Relaxed surfaces of HgCd4Te5 (I-4m2)

Miller indices refer to the conventional cell with roughly a = 4.6 Å, c = 32.6 Å. A slab's termination, or an adsorbate's site, needn't be the most stable one. Unless it was free, the lattice is the bulk crystal's, which may come from another functional.

A (001) slab (4 Cd, 1 Hg and 5 Te atoms), relaxed in r2SCAN+rVV10 with the first 4 atoms held:
10
Lattice="4.6121 0 0 0 4.6121 0 0 0 29.0221" pbc="T T F"
Te 2.306 0 12.074
Cd 0 0 13.702
Te 0 2.306 15.329
Cd 2.306 2.306 16.956
Hg 0 0 7.092
Te 0 2.306 8.803
Cd 2.306 2.306 10.464
Te 2.306 0 18.541
Cd 0 0 20.251
Te 0 2.306 21.818

A (1 1 10) slab (20 Cd, 5 Hg and 25 Te atoms), relaxed in r2SCAN+rVV10:
50
Lattice="6.5224 0 0 0 23.0401 0 0 0 23.6069" pbc="T T F"
Te 1.614 23.005 6.946
Te 1.583 4.565 6.984
Te 1.573 9.174 6.977
Te 1.571 13.781 6.974
Te 1.576 18.402 6.977
Hg 2.907 2.275 7.791
Cd 2.88 6.875 7.786
Cd 2.879 11.479 7.777
Cd 2.87 16.089 7.773
Cd 2.902 20.692 7.784
Cd 0.158 4.552 9.403
Cd 0.162 9.173 9.401
Cd 0.168 13.781 9.403
Cd 0.139 18.395 9.389
Hg 0.256 22.994 9.378
Te 5.05 2.239 9.544
Te 5.032 6.864 9.525
Te 5.03 11.477 9.523
Te 5.026 16.081 9.512
Te 5.046 20.715 9.525
Cd 3.376 2.257 11.806
Te 1.714 4.561 11.801
Cd 3.37 6.867 11.805
Te 1.71 9.172 11.803
Cd 3.37 11.476 11.802
Te 1.714 13.782 11.805
Cd 3.376 16.086 11.801
Te 1.713 18.382 11.777
Hg 3.37 20.692 11.803
Te 1.713 23.001 11.83
Te 5.026 2.262 14.095
Te 5.03 6.866 14.084
Te 5.032 11.479 14.082
Te 5.05 16.104 14.063
Te 5.046 20.668 14.082
Cd 0.168 4.562 14.204
Cd 0.162 9.171 14.206
Cd 0.158 13.791 14.204
Hg 0.256 18.39 14.228
Cd 0.139 22.988 14.218
Cd 2.87 2.254 15.834
Cd 2.879 6.864 15.83
Cd 2.88 11.468 15.821
Hg 2.907 16.069 15.816
Cd 2.902 20.691 15.823
Te 1.571 4.562 16.633
Te 1.573 9.169 16.63
Te 1.583 13.778 16.623
Te 1.576 22.981 16.63
Te 1.614 18.379 16.661

A (100) slab (20 Cd, 5 Hg and 25 Te atoms), relaxed in r2SCAN+rVV10:
50
Lattice="4.6121 0 0 0 32.555 0 0 0 23.6041" pbc="T T F"
Te 2.306 14.685 6.924
Te 2.306 1.676 6.983
Te 2.306 8.204 6.972
Te 2.306 21.206 6.967
Te 2.306 27.712 6.965
Hg 0 0.377 7.797
Cd 0 6.902 7.775
Cd 0 13.39 7.75
Cd 0 19.899 7.765
Cd 0 26.408 7.767
Cd 2.306 3.094 9.403
Cd 2.306 9.611 9.398
Hg 2.306 16.072 9.353
Cd 2.306 22.606 9.398
Cd 2.306 29.122 9.39
Te 0 4.749 9.518
Te 0 11.265 9.522
Te 0 17.751 9.514
Te 0 24.262 9.519
Te 0 30.771 9.528
Te 2.306 1.557 11.802
Cd 0 6.405 11.802
Te 2.306 8.063 11.802
Cd 0 12.931 11.802
Te 2.306 14.574 11.802
Cd 0 19.398 11.802
Te 2.306 21.058 11.802
Cd 0 25.919 11.802
Te 2.306 27.579 11.802
Hg 0 32.452 11.802
Te 0 4.749 14.086
Te 0 11.265 14.082
Te 0 17.751 14.09
Te 0 24.262 14.085
Te 0 30.771 14.076
Cd 2.306 3.094 14.201
Cd 2.306 9.611 14.206
Cd 2.306 22.606 14.206
Cd 2.306 29.122 14.214
Hg 2.306 16.072 14.251
Hg 0 0.377 15.807
Cd 0 6.902 15.829
Cd 0 19.899 15.839
Cd 0 26.408 15.837
Cd 0 13.39 15.854
Te 2.306 1.676 16.621
Te 2.306 8.204 16.633
Te 2.306 21.206 16.637
Te 2.306 27.712 16.639
Te 2.306 14.685 16.68
